Relaxed crystal structures

NaClO4 (Cmcm), relaxed in r2SCAN0:
{"group": "Cmcm", "cell": {"a": 7.014, "b": 6.352, "c": 6.996}, "sites": [["Na", "4c", 0, 0.657, 0.25], ["Cl", "4c", 0, 0.1611, 0.25], ["O", "8f", 0, 0.2935, 0.0852], ["O", "8g", 0.1651, 0.0294, 0.25]]}

NaLi(BF4)2 (Amm2), relaxed in r2SCAN0:
{"group": "Amm2", "cell": {"a": 6.497, "b": 6.48, "c": 6.171}, "sites": [["Na", "2a", 0, 0, 0.642], ["Li", "2b", 0.5, 0, 0.3945], ["B", "2a", 0, 0, 0.1499], ["B", "2b", 0.5, 0, 0.8286], ["F", "4c", 0.1752, 0, 0.2809], ["F", "4d", 0, 0.1729, 0.0174], ["F", "4c", 0.3294, 0, 0.6914], ["F", "4e", 0.5, 0.1762, 0.9549]]}

NaLi(BF4)2 (Ima2), relaxed in r2SCAN0:
{"group": "Ima2", "cell": {"a": 13.044, "b": 6.7, "c": 6.101}, "sites": [["Na", "4a", 0, 0, 0], ["Li", "4b", 0.25, 0.002, 0.3268], ["B", "4a", 0, 0, 0.4876], ["B", "4b", 0.25, 0.0276, 0.8129], ["F", "4b", 0.25, 0.227, 0.7485], ["F", "4b", 0.25, 0.5922, 0.1258], ["F", "8c", 0.0045, 0.168, 0.6198], ["F", "8c", 0.0867, 0.5081, 0.8532], ["F", "8c", 0.1645, 0.5136, 0.4386]]}

NaLi(BF4)2 (C2/m), relaxed in r2SCAN:
{"group": "C2/m", "cell": {"a": 7.783, "b": 5.142, "c": 6.715, "beta": 92.43}, "sites": [["Li", "2a", 0, 0, 0], ["Na", "2c", 0, 0, 0.5], ["B", "4i", 0.3626, 0, 0.2312], ["F", "4i", 0.2423, 0, 0.0733], ["F", "4i", 0.2841, 0, 0.4139], ["F", "8j", 0.4671, 0.2241, 0.2207]]}

NaLi(BF4)2 (I-4), relaxed in r2SCAN:
{"group": "I-4", "cell": {"a": 4.586, "c": 11.6}, "sites": [["B", "2a", 0, 0, 0], ["Li", "2b", 0, 0, 0.5], ["Na", "2c", 0, 0.5, 0.25], ["B", "2d", 0, 0.5, 0.75], ["F", "8g", 0.1272, 0.7764, 0.066], ["F", "8g", 0.3841, 0.2252, 0.1822]]}

NaLi(BF4)2 (C2/m), relaxed in r2SCAN0:
{"group": "C2/m", "cell": {"a": 7.753, "b": 5.111, "c": 6.687, "beta": 92.4}, "sites": [["Li", "2a", 0, 0, 0], ["Na", "2c", 0, 0, 0.5], ["B", "4i", 0.3618, 0, 0.2308], ["F", "4i", 0.2418, 0, 0.0736], ["F", "4i", 0.2834, 0, 0.4128], ["F", "8j", 0.4658, 0.2238, 0.2205]]}

NaLi(BF4)2 (P-4n2), relaxed in r2SCAN0:
{"group": "P-4n2", "cell": {"a": 7.467, "c": 5.338}, "sites": [["Li", "2a", 0, 0, 0], ["Na", "2c", 0, 0.5, 0.25], ["B", "4g", 0.2936, 0.7936, 0.25], ["F", "8i", 0.3055, 0.6216, 0.3582], ["F", "8i", 0.3114, 0.9213, 0.4328]]}

NaLi(BF4)2 (P21/c), relaxed in r2SCAN0:
{"group": "P2_1/c", "cell": {"a": 6.77, "b": 4.705, "c": 8.56, "beta": 90.66}, "sites": [["Li", "2a", 0, 0, 0], ["Na", "2b", 0.5, 0, 0], ["B", "4e", 0.2385, 0.4884, 0.1804], ["F", "4e", 0.2219, 0.7689, 0.1295], ["F", "4e", 0.2211, 0.4761, 0.3435], ["F", "4e", 0.0916, 0.326, 0.1123], ["F", "4e", 0.4232, 0.3845, 0.1419]]}
